Relaxed surfaces of Zn2SiO4 (Pbca)

Miller indices refer to the conventional cell with roughly a = 6.2 Å, b = 11.0 Å, c = 9.8 Å. A slab's termination, or an adsorbate's site, needn't be the most stable one. Unless it was free, the lattice is the bulk crystal's, which may come from another functional.

A (011) slab (64 O, 16 Si and 32 Zn atoms), relaxed in r2SCAN:
112
Lattice="6.1082 0 0 0 14.5795 0 0 0 28.3325" pbc="T T F"
O 3.308 9.618 7.083
O 2.568 2.227 7.549
O 2.571 12.213 7.594
O 5.21 2.785 7.678
Zn 0.928 2.944 7.664
Zn 0.66 12.495 7.653
Zn 3.601 7.888 7.799
Si 3.602 10.984 7.821
O 5.154 11.515 7.82
O 3.502 5.83 7.931
O 0.842 4.901 8.138
O 0.791 14.216 8.409
Si 3.884 2.251 8.458
O 1.741 7.478 8.465
Zn 5.002 4.822 8.735
Si 2.031 5.865 8.678
Zn 2.613 14.065 8.855
O 4.044 0.7 9.035
Zn 0.706 8.894 9.02
O 5.019 8.156 9.123
O 3.533 10.656 9.563
O 3.841 3.346 9.685
O 0.955 10.653 9.701
Zn 5.752 0.17 9.796
Zn 5.312 11.47 9.87
O 2.196 5.648 10.298
O 5.322 5.887 10.509
Si 2.28 11.2 10.502
O 2.41 12.8 10.523
Si 5.135 7.496 10.614
O 5.504 13.052 10.847
Zn 2.813 4.001 11.143
O 0.412 8.242 11.201
O 5.724 1.284 11.444
Zn 2.084 7.218 11.368
O 3.902 7.949 11.565
O 2.233 1.032 11.746
O 1.106 3.459 12.009
O 2.213 10.605 12.024
Zn 5.791 4.81 12.056
Zn 2.182 13.649 12.234
Si 0.915 1.846 12.251
Zn 4.081 1.125 12.428
Si 5.321 12.835 12.45
O 4.125 3.902 12.636
Zn 0.463 9.766 12.562
O 5.185 11.182 12.61
O 4.025 13.68 12.96
O 0.537 13.39 13.23
O 2.18 6.579 13.253
O 5.698 6.298 13.423
Zn 4.016 7.22 13.455
Zn 3.526 10.526 13.489
O 0.678 1.642 13.862
Si 0.88 7.004 14.128
O 0.682 8.64 14.118
O 3.736 1.862 14.214
Si 3.934 3.497 14.205
O 3.732 8.859 14.471
Zn 0.472 14.555 14.843
Zn 0.962 3.282 14.877
O 2.644 4.204 14.91
O 5.234 3.923 15.08
O 3.591 11.691 15.102
O 0.971 11.401 15.372
O 1.071 6.6 15.696
O 2.131 13.899 15.722
Zn 3.517 0.735 15.77
Zn 1.027 9.377 15.905
Si 2.267 12.246 15.882
Si 3.969 8.656 16.081
Zn 5.237 11.432 16.098
Zn 2.737 5.692 16.277
O 4.16 7.043 16.324
O 5.267 14.476 16.308
O 5.287 9.469 16.586
O 0.848 2.553 16.767
O 2.67 9.218 16.888
Zn 5.138 3.284 16.964
O 3.466 2.26 17.132
Zn 5.867 6.501 17.189
O 2.45 12.029 17.486
Si 2.081 3.006 17.719
O 2.268 4.614 17.824
O 5.464 12.281 17.81
Si 5.334 13.881 17.83
O 5.25 4.853 18.034
Zn 2.698 10.332 18.536
Zn 2.258 13.611 18.462
O 0.787 7.156 18.648
O 4.009 14.428 18.631
O 0.478 14.425 18.769
O 1.965 2.346 19.209
Zn 3.76 1.608 19.313
O 0.99 9.802 19.298
Zn 5.667 11.016 19.477
Zn 1.948 5.679 19.597
Si 5.085 4.636 19.654
O 4.796 3.023 19.867
Si 0.83 8.25 19.874
O 3.845 10.865 19.923
O 3.896 5.6 20.194
O 0.448 4.671 20.402
Zn 0.547 2.613 20.533
O 2.1 13.566 20.513
Si 0.547 14.097 20.512
Zn 3.982 7.557 20.669
O 2.156 7.717 20.654
Zn 3.714 12.586 20.68
O 5.625 12.868 20.738
O 5.622 8.274 20.783
O 0.254 0.884 21.25

A (111) slab (96 O, 24 Si and 48 Zn atoms), relaxed in r2SCAN:
168
Lattice="11.4439 0 0 3.2603 12.066 0 0 0 27.8523" pbc="T T F"
O 11.766 8.694 7.239
O 5.854 8.316 7.527
Zn 9.139 2.731 7.56
Zn 1.796 1.114 7.679
O 1.689 2.937 7.708
O 9.056 9.109 7.692
O 4.032 11.625 7.668
O 6.323 0.347 7.9
Zn 4.96 9.938 7.85
O 9.087 0.817 8.013
Zn 5.127 2.094 8.003
O 4.265 3.763 7.991
Si 10.454 8.501 8.147
O 3.64 0.709 8.261
O 7.243 2.617 8.289
O 10.251 3.984 8.265
Zn 3.278 6.898 8.368
Zn 8.741 10.772 8.378
Si 2.726 3.878 8.5
O 2.106 5.453 8.452
O 7.346 6.001 8.465
Zn 12.786 9.656 8.476
O 3.076 8.791 8.643
Si 7.58 0.999 8.682
Si 6.321 7.27 8.678
O 10.297 7.005 8.794
Zn 10.868 0.285 8.91
O 4.907 6.623 9.274
Zn 7.299 4.319 9.378
Zn 11.882 6.015 9.408
O 10.973 9.508 9.513
Si 10.391 3.461 9.796
Si 3.758 0.484 9.878
O 11.12 1.98 9.888
O 7.099 8.013 9.919
O 5.013 10.022 9.907
Zn 8.73 6.938 9.99
O 2.76 3.476 10.111
Si 3.53 9.483 10.11
O 13.825 10.705 10.117
O 7.797 11.111 10.072
O 7.639 0.595 10.243
O 8.878 3.349 10.401
O 4.879 1.537 10.465
O 2.323 0.576 10.6
O 11.334 4.522 10.632
Zn 1.389 2.354 10.819
O 12.179 7.546 10.758
Zn 6.725 9.623 10.787
O 6.129 4.424 10.974
Si 11.117 8.775 11
Zn 4.484 3.37 11.057
Zn 4.462 6.71 11.111
O 3.433 8.449 11.33
O 9.64 8.305 11.424
Zn 6.103 0.29 11.479
Zn 8.475 1.892 11.564
O 8.284 5.856 11.665
O 2.981 5.748 11.952
Si 6.815 5.349 12.148
O 11.778 9.804 12.107
Zn 13.303 11.044 12.061
Zn 13.425 7.471 12.22
Zn 1.808 0.008 12.418
O 5.824 6.624 12.43
O 9.833 0.85 12.525
Zn 11.383 4.751 12.587
O 0.912 1.809 12.653
O 6.642 9.799 12.707
O 6.973 1.59 12.785
O 9.056 10.968 12.819
Zn 9.101 7.188 12.915
O 3.932 3.458 12.971
O 3.644 10.866 12.977
O 3.547 0.251 13.268
O 10.244 3.308 13.315
Si 3.071 4.82 13.281
O 10.877 6.475 13.342
Si 10.892 1.795 13.356
Si 7.579 10.888 13.504
O 6.924 4.535 13.556
Zn 6.056 8.157 13.603
O 1.543 4.486 13.738
Zn 10.619 10.155 13.707
Zn 4.085 1.911 14.146
O 13.161 7.581 14.114
Zn 8.648 3.909 14.249
Si 7.126 1.178 14.348
O 7.78 7.531 14.296
O 3.827 5.591 14.51
O 4.46 8.758 14.537
Si 3.812 10.271 14.497
Si 11.633 7.246 14.572
O 11.157 11.815 14.585
O 11.06 1.2 14.875
Zn 5.604 4.878 14.938
O 10.772 8.608 14.881
O 5.648 1.098 15.033
O 8.062 2.267 15.145
O 7.731 10.476 15.067
O 13.792 10.258 15.199
Zn 3.322 7.315 15.265
O 4.871 11.216 15.327
O 8.88 5.442 15.422
Zn 12.896 12.058 15.434
Zn 1.279 4.595 15.633
O 2.926 2.262 15.745
Si 7.889 6.717 15.704
Zn 1.401 1.022 15.791
O 11.723 6.318 15.901
O 6.42 6.21 16.187
Zn 6.229 10.174 16.288
O 5.064 3.761 16.429
Zn 8.601 11.776 16.373
O 11.271 3.617 16.522
Zn 10.242 5.356 16.741
Zn 10.22 8.696 16.796
Si 3.587 3.291 16.852
O 8.575 7.642 16.878
Zn 13.315 9.712 17.033
Zn 7.979 2.443 17.065
O 2.526 4.52 17.094
O 3.37 7.544 17.22
O 12.381 11.49 17.252
O 9.825 10.529 17.387
O 5.826 8.717 17.451
O 7.065 11.471 17.609
O 0.879 1.361 17.735
Si 11.174 2.583 17.743
O 11.944 8.59 17.741
O 6.908 0.955 17.78
O 9.691 2.044 17.946
O 7.605 4.053 17.934
Zn 5.974 5.128 17.862
O 3.584 10.086 17.964
Si 10.946 11.582 17.974
Si 4.313 8.605 18.056
O 3.731 2.558 18.34
Zn 2.822 6.051 18.445
Zn 7.406 7.747 18.474
O 9.797 5.443 18.578
Zn 3.836 11.781 18.942
O 4.407 5.061 19.058
O 11.629 3.275 19.21
Si 8.383 4.796 19.174
Si 7.124 11.067 19.17
Zn 1.918 2.41 19.376
O 7.358 6.065 19.388
O 12.598 6.613 19.4
Si 11.978 8.188 19.352
Zn 5.964 1.294 19.475
Zn 11.426 5.169 19.485
O 4.453 8.082 19.587
O 7.461 9.449 19.563
O 11.064 11.357 19.591
Si 4.25 3.565 19.706
Zn 9.577 9.972 19.849
O 5.617 11.249 19.839
O 10.44 8.304 19.861
Zn 9.744 2.128 20.002
O 8.381 11.719 19.952
O 13.015 9.129 20.144
O 10.672 0.441 20.184
O 5.648 2.957 20.16
Zn 12.908 10.952 20.173
O 8.85 3.75 20.325
Zn 5.565 9.335 20.292
O 2.938 3.372 20.613

A (201) slab (128 O, 32 Si and 64 Zn atoms), relaxed in r2SCAN:
224
Lattice="10.9045 0 0 0 20.2958 0 0 0 25.457" pbc="T T F"
O 4.67 4.043 7.009
O 5.602 1.074 7.179
O 7.574 19.427 7.247
O 9.015 8.97 7.349
O 4.911 11.642 7.288
O 3.496 6.647 7.429
Zn 6.176 2.975 7.518
O 2.165 13.967 7.456
O 2.907 16.619 7.604
O 5.545 17.024 7.595
O 5.991 6.311 7.717
Zn 5.057 7.911 7.652
Zn 3.889 0.762 7.762
Si 4.537 5.409 7.837
Zn 3.341 10.777 7.775
Si 4.11 17.603 7.782
O 1.838 9.699 7.924
Si 6.908 0.389 7.977
O 7.869 1.686 8.043
O 7.518 12.097 7.98
Zn 3.83 14.655 8.031
O 5.7 14.054 8.094
Zn 7.184 17.845 8.074
O 9.63 5.021 8.161
Zn 2.028 7.793 8.238
Zn 8.035 10.296 8.172
Si 5.928 12.445 8.188
O 3.908 19.119 8.2
Zn 7.866 5.791 8.287
O 0.992 19.835 8.391
Zn 10.763 3.687 8.595
O 0.147 7.457 8.657
Si 9.711 8.376 8.677
O 4.524 9.295 8.714
O 0.025 12.526 8.703
Si 1.468 13.316 8.743
O 2.648 1.677 8.789
O 6.977 4.161 8.828
O 10.507 16.905 8.786
O 8.536 14.844 8.947
Zn 10.397 18.836 8.944
Zn 9.077 13.004 8.993
Zn 1.485 16.35 8.954
O 0.024 1.928 9.13
O 2.498 12.117 9.239
Si 1.265 0.862 9.257
Zn 0.814 10.644 9.254
O 4.143 4.987 9.391
O 8.561 7.378 9.388
O 6.398 20.252 9.506
Zn 9.012 1.586 9.581
O 9.983 9.7 9.642
Si 9.288 16.114 9.612
O 8.097 17.258 9.628
Zn 10.354 5.949 9.742
Zn 6.403 14.901 9.696
Zn 3.633 3.136 9.85
O 1.341 14.579 9.805
O 5.676 12.15 9.892
O 4.308 15.306 9.916
O 1.05 4.664 9.953
O 7.195 9.988 9.989
Zn 4.749 19.331 10
O 9.329 20.007 10.102
O 2.814 7.805 10.184
Si 4.151 8.746 10.207
O 5.492 2.637 10.337
Si 6.766 3.681 10.341
O 2.571 17.312 10.412
O 5.382 7.791 10.712
Zn 7.298 8.148 10.677
Zn 3.759 11.908 10.655
O 8.193 12.361 10.738
O 1.456 0.414 10.823
Si 6.901 11.367 10.782
O 5.171 17.635 10.767
O 8.063 2.788 10.857
Zn 4.776 5.945 10.911
Si 3.948 16.531 10.911
O 9.842 15.722 11.09
Zn 6.192 1.046 11.212
O 3.978 10.035 11.172
O 6.528 4.976 11.294
Zn 7.053 17.424 11.314
O 1.037 10.71 11.397
Zn 1.745 18.824 11.361
O 4.377 0.13 11.508
Si 1.319 4.189 11.484
O 9.471 5.53 11.485
Zn 0.557 14.609 11.521
O 6.86 15.472 11.488
O 2.691 3.266 11.571
Zn 10.236 9.706 11.579
O 10.732 18.445 11.623
Zn 1.717 7.3 11.671
Si 9.482 19.522 11.654
O 10.736 7.832 11.884
O 0.11 3.238 12.035
O 2.716 12.716 12.094
Zn 9.137 3.715 12.249
O 8.151 18.723 12.199
Zn 0.686 1.415 12.254
O 6.389 11.09 12.293
O 1.447 5.504 12.447
Si 9.54 6.841 12.43
O 8.153 7.723 12.401
O 0.093 12.99 12.421
Si 1.32 11.905 12.461
Zn 9.092 12.576 12.454
O 3.846 16.071 12.467
O 9.821 0.483 12.617
Zn 10.314 16.853 12.605
O 4.369 5.97 12.84
Zn 4.862 9.896 12.852
O 6.9 0.949 13.01
O 9.298 10.678 12.99
O 5.545 13.759 13.036
Zn 3.64 14.172 13.003
Si 6.773 14.844 12.996
Si 4.087 19.907 13.027
O 2.7 19.026 13.056
Zn 3.685 2.737 13.208
Zn 6.139 5.038 13.203
O 0.937 15.659 13.164
O 2.699 8.025 13.258
O 5.562 3.215 13.422
O 8.168 14.033 13.363
O 5.284 18.916 13.573
Si 4.029 7.227 13.803
O 5.279 8.303 13.834
Zn 7.169 19.449 13.786
O 8.144 3.187 13.886
O 9.829 6.322 13.949
Zn 6.009 12.14 13.936
Zn 4.784 17.043 13.878
O 4.018 0.923 13.972
Si 6.772 2.263 13.973
O 1.408 11.277 13.969
Zn 7.197 7.925 14.096
Zn 1.601 9.324 14.143
O 6.489 16.039 14.06
O 1.076 1.477 14.163
Zn 0.74 5.407 14.245
O 9.431 16.713 14.285
O 4.39 11.026 14.367
Zn 10.228 0.508 14.546
Si 9.4 10.217 14.546
O 2.61 3.665 14.6
O 6.909 6.039 14.634
O 10.623 9.114 14.69
O 2.741 14.387 14.719
Si 1.449 15.382 14.675
O 10.835 18.958 14.745
Zn 9.211 14.841 14.802
Zn 1.846 18.601 14.78
O 8.023 9.436 15.045
Si 1.314 2.772 15.116
O 0.04 3.815 15.12
Si 9.603 18.003 15.25
O 8.267 18.944 15.273
O 3.877 6.742 15.355
O 6.502 1.788 15.504
Zn 10.201 7.417 15.457
O 9.76 11.442 15.541
O 1.742 16.761 15.468
Zn 9.085 3.317 15.607
O 0.224 14.598 15.565
Zn 4.902 0.504 15.715
O 6.793 12.17 15.652
O 2.644 9.49 15.829
Si 3.836 10.635 15.845
Zn 0.951 11.848 15.762
O 4.531 17.048 15.815
Zn 3.56 4.866 15.876
O 0.946 6.496 15.951
O 9.595 1.466 16.066
O 3.109 19.37 16.069
Si 6.717 5.591 16.2
O 7.951 14.632 16.218
Zn 6.267 16.104 16.203
O 5.476 4.525 16.327
Zn 4.945 7.913 16.513
Zn 6.937 10.399 16.503
O 3.084 11.905 16.51
Zn 3.625 13.745 16.464
O 1.525 2.291 16.629
O 8.1 4.775 16.668
O 5.055 9.844 16.671
Si 6.92 13.432 16.714
O 9.976 17.453 16.743
O 5.477 14.223 16.754
Si 4.259 18.373 16.78
O 5.599 19.291 16.8
Zn 5.31 2.766 16.862
O 6.444 6.914 17.066
Zn 2.413 0.661 17.17
Zn 7.48 18.955 17.219
O 4.177 1.431 17.296
O 9.36 7.63 17.257
Si 0.476 14.303 17.269
Zn 2.582 16.453 17.285
O 2.417 4.766 17.414
Zn 1.731 8.903 17.383
Zn 9.282 12.094 17.426
O 0.247 12.695 17.363
Si 1.456 6.064 17.48
O 2.066 14.651 17.477
O 7.291 17.049 17.533
Si 9.989 1.043 17.62
O 0.539 0.142 17.74
Zn 9.342 5.691 17.695
Si 9.562 9.146 17.675
Zn 8.793 15.972 17.682
Zn 10.509 18.838 17.805
Zn 0.724 3.477 17.939
O 0.093 9.724 17.862
O 8.359 10.13 17.854
O 7.617 12.781 18.001
O 8.949 20.101 18.028
O 3.563 17.778 18.108
O 2.122 7.321 18.21
O 10.363 15.106 18.169
O 0.15 5.379 18.278
O 10.122 2.409 18.448
